Relaxed structures from a DFT study of gaseous MoCl(OH); name: chloro(hydroxo)molybdenum

They can include metastable forms and fragments. An ion may have rearranged or come apart. Learned potentials proposed many of the starting structures.

The neutral form of MoCl(OH) (1 Cl, 1 H, 1 Mo and 1 O atoms, quintet), relaxed in ωB97X-D3(BJ):
4
pbc="F F F"
Mo 0.086 0.84 0.022
Cl 0.048 1.204 2.278
O 0.273 -0.691 -1.074
H -0.407 -1.353 -1.226

The cation of MoCl(OH) (1 Cl, 1 H, 1 Mo and 1 O atoms, charge +1, quartet), relaxed in ωB97X-D3(BJ):
4
pbc="F F F"
Mo 0.433 0.694 0.181
Cl -0.22 1.213 2.189
O 0.135 -0.55 -1.064
H -0.347 -1.357 -1.306

The anion of MoCl(OH) (1 Cl, 1 H, 1 Mo and 1 O atoms, charge -1, sextet), relaxed in ωB97X-D3(BJ):
4
pbc="F F F"
Mo -0.014 0.362 0.408
Cl 0.23 1.858 2.363
O -0.418 -0.763 -1.269
H 0.201 -1.458 -1.501
